Relaxed crystal structures

Ag2HfIrO5 (P42/mcm), relaxed in r2SCAN:
{"group": "P4_2/mcm", "cell": {"a": 5.619, "c": 8.672}, "sites": [["Ag", "4i", 0.2877, 0.2877, 0], ["Hf", "2b", 0, 0, 0.25], ["Ir", "2d", 0.5, 0.5, 0.25], ["O", "2a", 0, 0, 0], ["O", "8o", 0.2605, 0.2605, 0.2559]]}

Ag2HfIrO5 (C2/m), relaxed in r2SCAN:
{"group": "C2/m", "cell": {"a": 5.554, "b": 15.944, "c": 6.509, "beta": 103.21}, "sites": [["Ag", "2a", 0, 0, 0], ["Ag", "2d", 0.5, 0, 0.5], ["Ag", "4h", 0.5, 0.3903, 0.5], ["Ir", "4g", 0, 0.2045, 0], ["Hf", "4g", 0, 0.3966, 0], ["O", "4i", 0.457, 0, 0.1827], ["O", "8j", 0.3656, 0.2039, 0.1546], ["O", "8j", 0.3654, 0.3813, 0.1709]]}

Ag2HfIrO5 (Cmc21), relaxed in r2SCAN:
{"group": "Cmc2_1", "cell": {"a": 3.163, "b": 31.174, "c": 4.743}, "sites": [["Ag", "4a", 0, 0.0242, 0], ["Ag", "4a", 0, 0.4487, 0.0153], ["Hf", "4a", 0, 0.2896, 0.9848], ["Ir", "4a", 0, 0.1341, 0.983], ["O", "4a", 0, 0.0889, 0.2293], ["O", "4a", 0, 0.1816, 0.6938], ["O", "4a", 0, 0.2398, 0.2811], ["O", "4a", 0, 0.3371, 0.668], ["O", "4a", 0, 0.3894, 0.2797]]}

Ag2HfIrO5 (P21), relaxed in r2SCAN:
{"group": "P2_1", "cell": {"a": 3.195, "b": 4.775, "c": 60.433, "beta": 89.79}, "sites": [["Hf", "2a", 0.2486, 0, 0.0203], ["O", "2a", 0.7497, 0.1991, 0.0047], ["O", "2a", 0.7475, 0.801, 0.0358], ["Hf", "2a", 0.7458, 0.4999, 0.0608], ["O", "2a", 0.2468, 0.3011, 0.0453], ["O", "2a", 0.2447, 0.6995, 0.0764], ["Hf", "2a", 0.2429, -0.0004, 0.1014], ["O", "2a", 0.744, 0.1992, 0.0858], ["O", "2a", 0.7418, 0.8006, 0.1169], ["Hf", "2a", 0.7401, 0.4983, 0.1419], ["O", "2a", 0.2412, 0.3033, 0.1263], ["O", "2a", 0.239, 0.6942, 0.1576], ["Ir", "2a", 0.2374, -0.002, 0.1804], ["O", "2a", 0.7385, 0.177, 0.1656], ["O", "2a", 0.7365, 0.8154, 0.1942], ["Ir", "2a", 0.7351, 0.4976, 0.215], ["O", "2a", 0.236, 0.3138, 0.2011], ["O", "2a", 0.2341, 0.6809, 0.2289], ["Ir", "2a", 0.2327, -0.0041, 0.2499], ["O", "2a", 0.7336, 0.18, 0.236], ["O", "2a", 0.7318, 0.8051, 0.2633], ["Ir", "2a", 0.7297, 0.4941, 0.2853], ["O", "2a", 0.2315, 0.3077, 0.2712], ["O", "2a", 0.2281, 0.684, 0.2981], ["O", "2a", 0.7274, 0.2417, 0.3089], ["Ag", "2a", -0.2362, 0.4816, 0.3405], ["Ag", "2a", 0.1997, 0.9928, 0.3271], ["O", "2a", 0.6169, 0.8876, 0.3557], ["Ag", "2a", 0.3402, 0.652, 0.3818], ["Ag", "2a", -0.165, 1.1471, 0.3815], ["O", "2a", 1.0688, 0.4056, 0.4071], ["Ag", "2a", -0.2004, 0.6564, 0.4322], ["Ag", "2a", 0.3116, 1.1515, 0.4326], ["O", "2a", 0.533, 0.8939, 0.4584], ["Ag", "2a", 0.4929, 0.438, 0.4751], ["Ag", "2a", 0.0151, 0.9466, 0.4866]]}

Ag2HfIrO5 (P21/c), relaxed in r2SCAN:
{"group": "P2_1/c", "cell": {"a": 16.943, "b": 5.049, "c": 5.174, "beta": 93.54}, "sites": [["O", "4e", 0.015, 0.2435, 0.5199], ["Hf", "4e", 0.0696, 0.9719, 0.7754], ["O", "4e", 0.1222, 0.85, 0.1372], ["O", "4e", 0.1811, 0.3211, 0.3186], ["Ir", "4e", 0.2298, 0.003, 0.1406], ["O", "4e", 0.266, 0.8134, 0.4602], ["O", "4e", 0.3309, 0.1441, 0.1169], ["Ag", "4e", 0.4593, 1.0398, 0.2407], ["Ag", "4e", 0.3773, 0.5608, 0.2145]]}

Ag2HfIrO5 (Pmn21), relaxed in r2SCAN:
{"group": "Pmn2_1", "cell": {"a": 3.157, "b": 62.232, "c": 4.742}, "sites": [["Hf", "2a", 0, 0.0199, 0.9851], ["O", "2a", 0.5, 0.0048, 0.7815], ["O", "2a", 0.5, 0.035, 0.1886], ["Hf", "2a", 0.5, 0.0597, 0.485], ["O", "2a", 0, 0.0447, 0.6885], ["O", "2a", 0, 0.0747, 0.2807], ["Hf", "2a", 0, 0.0996, 0.9856], ["O", "2a", 0.5, 0.0845, 0.781], ["O", "2a", 0.5, 0.1144, 0.191], ["Hf", "2a", 0.5, 0.1393, 0.4853], ["O", "2a", 0, 0.1244, 0.6878], ["O", "2a", 0, 0.1538, 0.2768], ["Ir", "2a", 0, 0.1776, 0.9876], ["O", "2a", 0.5, 0.1631, 0.8026], ["O", "2a", 0.5, 0.1894, 0.1911], ["O", "2a", 0, 0.2003, 0.7418], ["Ag", "2a", 0.5, 0.2191, 0.4567], ["Ag", "2a", 0, 0.2328, 0.9719], ["Ag", "2a", 0, 0.2569, 0.4725], ["Ag", "2a", 0.5, 0.2709, 0.9535], ["O", "2a", 0, 0.2888, 0.2375], ["O", "2a", 0.5, 0.3004, 0.6816], ["Ir", "2a", 0, 0.3122, 0.4786], ["O", "2a", 0.5, 0.3252, 0.2797], ["O", "2a", 0, 0.3346, 0.7797], ["Ir", "2a", 0.5, 0.3476, 0.9785], ["O", "2a", 0, 0.3593, 0.1818], ["O", "2a", 0.5, 0.371, 0.7376], ["Ag", "2a", 0, 0.3889, 0.4532], ["Ag", "2a", 0.5, 0.403, 0.9723], ["Ag", "2a", 0.5, 0.4269, 0.4723], ["Ag", "2a", 0, 0.441, 0.9532], ["O", "2a", 0.5, 0.4589, 0.2375], ["O", "2a", 0, 0.4705, 0.6817], ["Ir", "2a", 0.5, 0.4823, 0.4784], ["O", "2a", 0, 0.4953, 0.2796]]}

Ag2HfIrO5 (C2/m), relaxed in r2SCAN:
{"group": "C2/m", "cell": {"a": 11.892, "b": 3.151, "c": 12.484, "beta": 86.63}, "sites": [["Ag", "2a", 0, 0, 0], ["Ag", "2c", 0, 0, 0.5], ["Ag", "4i", 0.5385, 0, 0.245], ["Ir", "4i", 0.2728, 0, 0.1036], ["Hf", "4i", 0.2831, 0, 0.3827], ["O", "4i", 0.176, 0.5, 0.0581], ["O", "4i", 0.3697, 0.5, 0.1281], ["O", "4i", 0.1964, 0, 0.2485], ["O", "4i", 0.1824, 0.5, 0.447], ["O", "4i", 0.3947, 0.5, 0.3542]]}

Ag2HfIrO5 (P1), relaxed in r2SCAN:
{"group": "P1", "cell": {"a": 3.195, "b": 4.781, "c": 60.753, "alpha": 90.53, "beta": 89.11, "gamma": 90.07}, "sites": [["Hf", "1a", 0.249, 0, 0.0203], ["Hf", "1a", 0.7371, 0.5047, 0.0606], ["Hf", "1a", 0.2252, 0.0091, 0.101], ["Hf", "1a", 0.7133, 0.5125, 0.1412], ["Hf", "1a", 0.7609, 0.4953, 0.98], ["Hf", "1a", 0.2728, -0.0095, 0.9396], ["Hf", "1a", 0.7847, 0.4853, 0.8993], ["Hf", "1a", 0.2965, 0.9794, 0.8591], ["Ir", "1a", 0.2019, 1.0168, 0.1794], ["Ir", "1a", 0.6917, 0.5204, 0.2138], ["Ir", "1a", 0.1815, 1.0228, 0.2485], ["Ir", "1a", 0.6704, 0.5251, 0.2837], ["Ir", "1a", 0.8078, 0.4745, 0.8208], ["Ir", "1a", 0.3179, 0.97, 0.7864], ["Ir", "1a", 0.8282, 0.4642, 0.7518], ["Ir", "1a", 0.3383, 0.9578, 0.7165], ["O", "1a", 0.7538, 0.197, 0.0048], ["O", "1a", 0.7442, 0.8031, 0.0358], ["O", "1a", 0.2414, 0.3043, 0.0451], ["O", "1a", 0.2328, 0.7058, 0.0761], ["O", "1a", 0.73, 0.2066, 0.0855], ["O", "1a", 0.7204, 0.8122, 0.1164], ["O", "1a", 0.2176, 0.316, 0.1257], ["O", "1a", 0.2089, 0.71, 0.1568], ["O", "1a", 0.7065, 0.1938, 0.1647], ["O", "1a", 0.6977, 0.8359, 0.1932], ["O", "1a", 0.1956, 0.3351, 0.2], ["O", "1a", 0.1879, 0.7052, 0.2276], ["O", "1a", 0.6857, 0.2051, 0.2347], ["O", "1a", 0.6775, 0.8338, 0.2618], ["O", "1a", 0.1752, 0.3373, 0.2697], ["O", "1a", 0.1663, 0.716, 0.2965], ["O", "1a", 0.6624, 0.2751, 0.3071], ["O", "1a", 0.2566, 0.6959, 0.9955], ["O", "1a", 0.2652, 0.2947, 0.9645], ["O", "1a", 0.768, 0.7937, 0.9551], ["O", "1a", 0.7776, 0.1879, 0.9242], ["O", "1a", 0.2803, 0.6865, 0.9148], ["O", "1a", 0.289, 0.2848, 0.8839], ["O", "1a", 0.7917, 0.7864, 0.8746], ["O", "1a", 0.8014, 0.1731, 0.8434], ["O", "1a", 0.3037, 0.655, 0.8355], ["O", "1a", 0.3117, 0.2905, 0.8071], ["O", "1a", 0.8137, 0.7882, 0.8002], ["O", "1a", 0.8222, 0.1512, 0.7726], ["O", "1a", 0.3242, 0.6494, 0.7656], ["O", "1a", 0.3319, 0.2735, 0.7383], ["O", "1a", 0.834, 0.7755, 0.7307], ["O", "1a", 0.8424, 0.148, 0.7037], ["O", "1a", 0.3449, 0.699, 0.6935], ["Ag", "1a", 0.1294, 1.0293, 0.3253], ["Ag", "1a", 0.6919, 0.5187, 0.3387], ["O", "1a", 0.541, 0.9266, 0.3536], ["Ag", "1a", 0.2593, 0.6948, 0.3796], ["Ag", "1a", 0.752, 0.1891, 0.3793], ["O", "1a", -0.0228, 0.4534, 0.4047], ["Ag", "1a", 0.7299, 0.7105, 0.4301], ["Ag", "1a", 0.2286, 0.211, 0.4301], ["O", "1a", 0.4787, 0.9677, 0.4554], ["Ag", "1a", 0.2195, 0.722, 0.4807], ["Ag", "1a", 0.7198, 0.222, 0.4807], ["O", "1a", 0.9611, 0.4762, 0.5061], ["Ag", "1a", 0.7093, 0.7337, 0.5313], ["Ag", "1a", 0.2118, 0.2328, 0.5314], ["O", "1a", 0.4618, 0.9898, 0.5568], ["Ag", "1a", 0.1786, 0.7447, 0.5816], ["Ag", "1a", 0.692, 0.251, 0.5822], ["O", "1a", 0.9067, 0.5132, 0.6078], ["Ag", "1a", 0.8536, 0.9561, 0.624], ["Ag", "1a", 0.3743, 0.4391, 0.6358], ["Ag", "1a", 0.3469, 0.9501, 0.6619], ["Ag", "1a", 0.8512, 0.4336, 0.6742]]}

Ag2HfIrO5 (Pm), relaxed in r2SCAN:
{"group": "Pm", "cell": {"a": 4.674, "b": 6.35, "c": 32.203, "beta": 91.1}, "sites": [["Ir", "2c", 0, 0.2497, 0], ["O", "1a", 0.8066, 0, 0.0266], ["O", "1b", 0.8055, 0.5, 0.0263], ["Hf", "1a", 0.5039, 0, 0.0741], ["Hf", "1b", 0.5058, 0.5, 0.0743], ["O", "2c", 0.2823, 0.2509, 0.0483], ["O", "2c", 0.7164, 0.2496, 0.1029], ["Hf", "2c", 0.0164, 0.25, 0.1516], ["O", "1a", 0.2235, 0, 0.1239], ["O", "1b", 0.2237, 0.5, 0.124], ["O", "1a", 0.8124, 0, 0.1806], ["O", "1b", 0.8121, 0.5, 0.1805], ["Hf", "1a", 0.5263, 0, 0.229], ["Hf", "1b", 0.5262, 0.5, 0.229], ["O", "2c", 0.3138, 0.25, 0.2008], ["O", "2c", 0.7362, 0.25, 0.2581], ["Hf", "2c", 0.0377, 0.25, 0.3063], ["O", "1a", 0.2372, 0, 0.278], ["O", "1b", 0.2372, 0.5, 0.2779], ["O", "1a", 0.8383, 0, 0.3358], ["O", "1b", 0.8383, 0.5, 0.3357], ["Ir", "1a", 0.5487, 0, 0.3803], ["Ir", "1b", 0.5489, 0.5, 0.3803], ["O", "2c", 0.3577, 0.25, 0.3532], ["O", "2c", 0.7432, 0.2501, 0.4055], ["Ir", "2c", 0.0574, 0.2498, 0.4471], ["O", "1a", 0.2472, 0, 0.4217], ["O", "1b", 0.2476, 0.5, 0.4217], ["O", "1a", 0.8611, 0, 0.4712], ["O", "1b", 0.8618, 0.5, 0.471], ["Ir", "1a", 0.5643, 0, 0.5153], ["Ir", "1b", 0.5684, 0.5, 0.5147], ["O", "2c", 0.365, 0.2496, 0.49], ["O", "2c", 0.7785, 0.2491, 0.5359], ["O", "1a", 0.3612, 0, 0.5647], ["O", "1b", 0.3478, 0.5, 0.5642], ["Ag", "2c", 0.0542, 0.2484, 0.5915], ["Ag", "1a", 0.6295, 0, 0.6248], ["Ag", "1b", 0.5719, 0.5, 0.6206], ["O", "1a", 0.3098, 0, 0.6761], ["O", "1b", 0.7454, 0.5, 0.6815], ["Ag", "2c", 0.024, 0.2466, 0.6792], ["Ag", "1a", 0.5062, 0, 0.7337], ["Ag", "1b", 0.4952, 0.5, 0.7341], ["O", "1a", 0.7022, 0, 0.7912], ["O", "1b", 0.2682, 0.5, 0.7883], ["Ag", "2c", -0.0183, 0.2526, 0.7905], ["Ag", "1a", 0.3902, 0, 0.8414], ["Ag", "1b", 0.572, 0.5, 0.8426], ["Ag", "2c", 1.0015, 0.2538, 0.8868], ["Ag", "1a", 0.4613, 0, 0.9231], ["Ag", "1b", 0.4659, 0.5, 0.9233], ["O", "2c", 0.7722, 0.2468, 0.9532], ["O", "1a", 0.2153, 0, 0.9806], ["O", "1b", 0.2122, 0.5, 0.9796]]}

Ag2HfIrO5 (C2/m), relaxed in r2SCAN:
{"group": "C2/m", "cell": {"a": 30.917, "b": 3.17, "c": 9.536, "beta": 91.45}, "sites": [["Ag", "4i", 0.1606, 0, 0.2636], ["Ag", "4i", 0.2506, 0, 0.2438], ["Ag", "4i", 0.2877, 0, 0.5479], ["Ag", "4i", 0.3015, 0, 0.9432], ["Hf", "4i", 0.0003, 0, 0.2536], ["Hf", "4i", 0.4212, 0, 0.9925], ["Ir", "4i", 0.1515, 0, 0.751], ["Ir", "4i", 0.4217, 0, 0.4903], ["O", "4i", 0.046, 0, 0.9021], ["O", "4i", 0.0495, 0, 0.4179], ["O", "4i", 0.1033, 0, 0.611], ["O", "4i", 0.1103, 0, 0.0921], ["O", "4i", 0.1999, 0, 0.8798], ["O", "4i", 0.3225, 0, 0.3448], ["O", "4i", 0.3783, 0, 0.6153], ["O", "4i", 0.3751, 0, 0.1553], ["O", "4i", 0.4677, 0, 0.8366], ["O", "4i", 0.4705, 0, 0.3547]]}
